Relaxed structures from a DFT study of these cases:
- solid Hf(C16H34N2O2)(OiPr)2 (C16H34N2O2 has SMILES CN(CCN(C)CC([O-])C(C)(C)C)CC([O-])C(C)(C)C); molecular crystal, 2 formula units per primitive cell, hypothetical packing copied from the Ti analogue
- gaseous Hf(C16H34N2O2)(OiPr)2 (C16H34N2O2 has SMILES CN(CCN(C)CC([O-])C(C)(C)C)CC([O-])C(C)(C)C); 2 formula units per primitive cell, hypothetical packing copied from the Ti analogue

They can include metastable forms, forms that only their symmetry keeps from distorting, and reference structures, such as a clean host or a free molecule. Many lattices were held, and may come from another functional.

The crystal (HfC22H48N2O4), relaxed in rev-vdW-DF2 with the lattice free:
{"group": "P-1", "cell": {"a": 8.745, "b": 9.864, "c": 16.737, "alpha": 91.61, "beta": 99.33, "gamma": 112.3}, "sites": [["C", "2i", 0.0001, 0.3231, 0.5319], ["C", "2i", 0.0099, 0.5002, 0.745], ["C", "2i", 0.0196, 0.6758, 0.3787], ["C", "2i", 0.0365, 0.4872, 0.6565], ["C", "2i", 0.0677, 0.7634, 0.7524], ["C", "2i", 0.089, 0.2495, 0.667], ["C", "2i", 0.1291, 0.6497, 0.8749], ["C", "2i", 0.1367, 0.984, 0.1562], ["C", "2i", 0.1949, 0.7741, 0.0975], ["C", "2i", 0.2056, 0.7599, 0.3743], ["C", "2i", 0.2119, 0.9138, 0.7681], ["C", "2i", 0.2207, 0.9926, 0.0201], ["C", "2i", 0.2457, 0.9415, 0.1052], ["C", "2i", 0.3093, 0.1993, 0.4392], ["C", "2i", 0.3235, 0.9386, 0.6425], ["C", "2i", 0.3412, 0.4639, 0.1062], ["C", "2i", 0.3815, 0.3225, 0.894], ["C", "2i", 0.3917, 0.4531, 0.3898], ["C", "2i", 0.4346, 0.3174, 0.3989], ["C", "2i", 0.436, 0.0195, 0.1431], ["C", "2i", 0.4683, 0.4864, 0.8853], ["C", "2i", 0.4829, 0.9751, 0.2283], ["H", "2i", 0.0045, 0.94, 0.1241], ["H", "2i", 0.0046, 0.6305, 0.8903], ["H", "2i", 0.0236, 0.7338, 0.6865], ["H", "2i", 0.0259, 0.79, 0.4928], ["H", "2i", 0.0403, 0.2343, 0.2217], ["H", "2i", 0.0451, 0.4683, 0.3831], ["H", "2i", 0.0458, 0.4203, 0.7797], ["H", "2i", 0.0508, 0.137, 0.6376], ["H", "2i", 0.0633, 0.7179, 0.0652], ["H", "2i", 0.0763, 0.2402, 0.7312], ["H", "2i", 0.0876, 0.6374, 0.5056], ["H", "2i", 0.091, 0.9309, 0.987], ["H", "2i", 0.1229, 0.521, 0.2522], ["H", "2i", 0.1296, 0.3936, 0.5264], ["H", "2i", 0.1392, 0.9405, 0.2161], ["H", "2i", 0.1676, 0.9992, 0.7451], ["H", "2i", 0.1699, 0.5626, 0.8972], ["H", "2i", 0.1814, 0.1047, 0.1667], ["H", "2i", 0.182, 0.1599, 0.4013], ["H", "2i", 0.2034, 0.8546, 0.6109], ["H", "2i", 0.2043, 0.7311, 0.1574], ["H", "2i", 0.222, 0.7555, 0.9056], ["H", "2i", 0.2232, 0.3117, 0.6659], ["H", "2i", 0.2259, 0.7671, 0.3111], ["H", "2i", 0.2451, 0.2914, 0.89], ["H", "2i", 0.2458, 0.1109, 0.024], ["H", "2i", 0.2505, 0.8734, 0.4032], ["H", "2i", 0.2588, 0.943, 0.8339], ["H", "2i", 0.2707, 0.4229, 0.3476], ["H", "2i", 0.2754, 0.7426, 0.0629], ["H", "2i", 0.284, 0.4861, 0.0468], ["H", "2i", 0.2844, 0.3448, 0.1118], ["H", "2i", 0.2851, 0.7065, 0.4063], ["H", "2i", 0.304, 0.2424, 0.4998], ["H", "2i", 0.3083, 0.9749, 0.9842], ["H", "2i", 0.3125, 0.5229, 0.1549], ["H", "2i", 0.3217, 0.0495, 0.6357], ["H", "2i", 0.3456, 0.1043, 0.4467], ["H", "2i", 0.381, 0.4988, 0.4485], ["H", "2i", 0.3903, 0.976, 0.2655], ["H", "2i", 0.3994, 0.2576, 0.8442], ["H", "2i", 0.4243, 0.9286, 0.6142], ["H", "2i", 0.432, 0.2929, 0.9526], ["H", "2i", 0.4379, 0.6486, 0.5629], ["H", "2i", 0.4434, 0.5504, 0.9337], ["H", "2i", 0.4868, 0.864, 0.2261], ["H", "2i", 0.4888, 0.5393, 0.3643], ["H", "2i", 0.4976, 0.0163, 0.8996], ["Hf", "2i", 0.3908, 0.6842, 0.7497], ["N", "2i", 0.1226, 0.648, 0.7862], ["N", "2i", 0.353, 0.9131, 0.7291], ["O", "2i", 0.206, 0.571, 0.6538], ["O", "2i", 0.401, 0.5176, 0.8087], ["O", "2i", 0.4386, 0.2595, 0.3208], ["O", "2i", 0.4883, 0.1733, 0.1485]]}

A free molecule (22 C, 48 H, 1 Hf, 2 N and 4 O atoms), relaxed in rev-vdW-DF2:
77
pbc="F F F"
H 1.66 -0.53 3.202
H 2.328 0.694 4.321
H 3.136 0.369 2.756
H 2.94 2.866 2.121
H 2.124 3.216 3.675
H 1.336 3.646 2.133
H 1.715 -4.256 0.549
H 2.49 -4.594 -1.029
H 0.737 -4.266 -0.944
H 3.494 -1.009 -0.247
H 4.158 -2.631 -0.601
H 3.36 -2.31 0.97
H 2.768 4.179 -3.804
H 1.425 4.537 -2.699
H 1.107 3.731 -4.262
H 2.804 0.469 -3.332
H 2.048 1.363 -4.677
H 3.658 1.85 -4.084
H 3.02 1.585 -1.012
H 3.939 2.868 -1.851
H 2.562 3.291 -0.811
H -3.702 -3.9 3.269
H -3.51 -3.914 1.503
H -4.565 -2.699 2.279
H -0.247 -2.413 2.602
H -0.991 -3.76 1.712
H -1.089 -3.72 3.486
H -1.742 -0.786 3.942
H -3.517 -0.924 3.834
H -2.582 -2.172 4.701
H 0.324 1.564 3.093
H 1.976 -2.251 -1.774
H 0.092 1.704 -3.348
H -3.388 -0.72 1.458
H -1.057 2.942 1.059
H -2.55 1.998 0.892
H -2.367 3.542 -0.022
H -0.817 -2.382 -2.134
H -1.166 -0.888 -3.023
H -2.481 -2.094 -2.758
H 0.452 3.123 -0.648
H -0.669 3.552 -1.983
H -1.654 -2.763 -0.042
H -3.374 -2.345 -0.336
H -1.741 1.227 -2.679
H -3.008 2.189 -1.888
H -3.398 0.308 -0.269
H -3.684 -0.19 -1.95
O 1.087 1.158 1.226
O 0.95 -1.766 -0.058
O 0.776 0.55 -1.779
O -1.352 -0.378 1.448
C 2.159 0.449 3.26
C 1.965 2.894 2.634
C 1.718 -3.994 -0.522
C 3.334 -2.09 -0.11
C 1.812 3.794 -3.415
C 2.673 1.468 -3.774
C 2.933 2.548 -1.535
C -3.617 -3.255 2.38
C -1.112 -3.092 2.58
C -2.574 -1.497 3.83
C 1.308 1.517 2.577
C 1.982 -2.5 -0.69
C 0.639 1.809 -2.378
C -2.423 -1.276 1.355
C 2.019 2.42 -2.762
C -2.425 -2.299 2.529
C -1.842 2.641 0.352
C -1.584 -1.618 -2.317
C -0.193 2.71 -1.44
C -2.385 -1.94 -0.039
C -2.24 1.408 -1.717
C -2.901 0.128 -1.232
N -1.222 1.888 -0.753
N -1.906 -0.954 -1.041
Hf 0.073 -0.022 0.042

A free molecule (22 C, 48 H, 1 Hf, 2 N and 4 O atoms), relaxed in rev-vdW-DF2:
77
pbc="F F F"
H -0.291 4.173 -2.775
H 1.012 3.228 -1.989
H -0.479 3.589 -1.09
H -0.306 2.4 -4.714
H -0.556 0.68 -4.29
H 0.978 1.489 -3.864
H 1.447 -2.387 -2.416
H 3.119 -2.295 -3.054
H 2.09 -0.833 -3.017
H 2.297 -3.325 -0.184
H 3.555 -2.43 0.724
H 3.979 -3.269 -0.793
H -4.479 -3.407 -2.678
H -4.725 -1.842 -1.874
H -4.556 -3.331 -0.902
H -0.894 -3.879 -1.718
H -2.318 -4.612 -0.934
H -2.232 -4.53 -2.714
H -1.121 -1.609 -2.915
H -2.407 -2.367 -3.901
H -2.718 -0.836 -3.054
H 3.54 1.608 3.835
H 2.48 2.962 4.318
H 4.049 3.284 3.541
H 2.986 1.947 0.13
H 3.829 1.007 1.381
H 4.362 2.663 1.02
H 1.641 4.039 0.78
H 1.473 4.489 2.498
H 3.054 4.657 1.688
H -1.788 2.182 -2.719
H 3.757 -0.798 -1.151
H -2.589 -2.635 0.376
H 0.546 2.341 2.95
H -2.044 2.205 1.516
H -3.733 1.664 1.178
H -2.597 2.053 -0.163
H 1.401 -2.213 2.032
H -0.34 -2.525 2.156
H 0.6 -2.115 3.642
H -2.981 0.014 -1.125
H -4.018 -0.704 0.15
H 2.273 -0.111 2.301
H 1.471 0.308 3.85
H -2.295 -1.498 1.997
H -3.171 -0.107 2.668
H -0.978 1.043 3.09
H -1.108 -0.494 3.972
O -0.485 1.002 -1.665
O 1.866 -0.685 -0.376
O -0.879 -1.729 -0.341
O 0.547 1.73 0.978
C -0.08 3.34 -2.085
C -0.112 1.628 -3.952
C 2.35 -1.757 -2.478
C 3.192 -2.69 -0.284
C -4.193 -2.804 -1.801
C -1.987 -3.992 -1.784
C -2.201 -1.806 -2.974
C 3.179 2.607 3.542
C 3.476 2.015 1.112
C 2.149 4.032 1.755
C -0.69 2.037 -2.599
C 2.845 -1.427 -1.071
C -2.262 -1.925 -0.424
C 1.187 1.783 2.223
C -2.67 -2.617 -1.758
C 2.514 2.595 2.158
C -2.679 1.615 0.841
C 0.483 -1.919 2.558
C -2.972 -0.572 -0.192
C 1.372 0.341 2.746
C -2.248 -0.409 2.133
C -1.027 -0.046 2.961
N -2.198 0.223 0.794
N 0.225 -0.491 2.302
Hf 0.087 0.048 -0.075
